Relaxed crystal structures

InB3O6 (Pca21), relaxed in r2SCAN:
{"group": "Pca2_1", "cell": {"a": 18.055, "b": 4.406, "c": 4.194}, "sites": [["In", "4a", 0.1712, 0.8042, 0.613], ["B", "4a", 0.0733, 0.3291, -0.0313], ["B", "4a", -0.0008, 0.1741, 0.433], ["B", "4a", 0.2118, 0.3167, 0.0663], ["O", "4a", 0.1466, 0.2113, -0.1082], ["O", "4a", 0.0638, 0.2942, 0.3026], ["O", "4a", 0.0683, 0.6473, -0.1356], ["O", "4a", 0.0148, 0.1366, -0.2068], ["O", "4a", 0.2228, 0.1989, 0.3835], ["O", "4a", 0.2087, 0.6482, 0.0945]]}
